Relaxed crystal structures

La4Pt3Te (P63/mmc), relaxed in r2SCAN:
{"group": "P6_3/mmc", "cell": {"a": 4.308, "c": 29.09}, "sites": [["La", "4e", 0, 0, 0.1729], ["La", "4f", "1/3", "2/3", 0.0576], ["Pt", "2a", 0, 0, 0], ["Pt", "4f", "1/3", "2/3", 0.618], ["Te", "2c", "1/3", "2/3", 0.25]]}

Pr4Pt3Te (Cmcm), relaxed in r2SCAN:
{"group": "Cmcm", "cell": {"a": 4.075, "b": 45.451, "c": 4.632}, "sites": [["Pr", "4c", 0, 0.0323, 0.25], ["Pr", "4c", 0, 0.4151, 0.25], ["Pr", "4c", 0, 0.6469, 0.25], ["Pr", "4c", 0, 0.7956, 0.25], ["Pt", "4c", 0, 0.4797, 0.25], ["Pt", "4c", 0, 0.0973, 0.25], ["Pt", "4c", 0, 0.8599, 0.25], ["Te", "4c", 0, 0.7197, 0.25]]}

Ba2CdTe3 (Pnma), relaxed in r2SCAN:
{"group": "Pnma", "cell": {"a": 9.943, "b": 4.792, "c": 19.293}, "sites": [["Ba", "4c", 0.075, 0.25, 0.214], ["Ba", "4c", 0.246, 0.25, 0.9616], ["Cd", "4c", 0.1299, 0.25, 0.6355], ["Te", "4c", 0.011, 0.25, 0.4028], ["Te", "4c", 0.191, 0.25, 0.7788], ["Te", "4c", 0.3853, 0.25, 0.5715]]}

Ca2CdTe3 (Pnma), relaxed in r2SCAN:
{"group": "Pnma", "cell": {"a": 9.576, "b": 4.425, "c": 18.507}, "sites": [["Ca", "4c", 0.1009, 0.25, 0.2248], ["Ca", "4c", 0.1994, 0.25, 0.9496], ["Cd", "4c", 0.0988, 0.25, 0.6213], ["Te", "4c", 0.076, 0.25, 0.3998], ["Te", "4c", 0.1565, 0.25, 0.7729], ["Te", "4c", 0.3694, 0.25, 0.5681]]}

Ba2CdTe3 (Pnma), relaxed in r2SCANh:
{"group": "Pnma", "cell": {"a": 9.923, "b": 4.791, "c": 19.276}, "sites": [["Ba", "4c", 0.0759, 0.25, 0.2139], ["Ba", "4c", 0.2462, 0.25, 0.9614], ["Cd", "4c", 0.1298, 0.25, 0.6355], ["Te", "4c", 0.0111, 0.25, 0.4027], ["Te", "4c", 0.1902, 0.25, 0.7787], ["Te", "4c", 0.3849, 0.25, 0.5714]]}

PtTh4Te4 (C2/m), relaxed in r2SCAN:
{"group": "C2/m", "cell": {"a": 14.928, "b": 4.378, "c": 10.898, "beta": 120.22}, "sites": [["Pt", "2a", 0, 0, 0], ["Th", "4i", 0.1869, 0, 0.2784], ["Th", "4i", 0.4171, 0, 0.091], ["Te", "4i", 0.1906, 0, 0.798], ["Te", "4i", 0.3942, 0, 0.587]]}

PtTh4Te4 (P4/mcc), relaxed in r2SCAN:
{"group": "P4/mcc", "cell": {"a": 9.83, "c": 6.195}, "sites": [["Pt", "2a", 0, 0, 0.25], ["Th", "8m", 0.2667, 0.1046, 0], ["Te", "8m", 0.1848, 0.4052, 0]]}
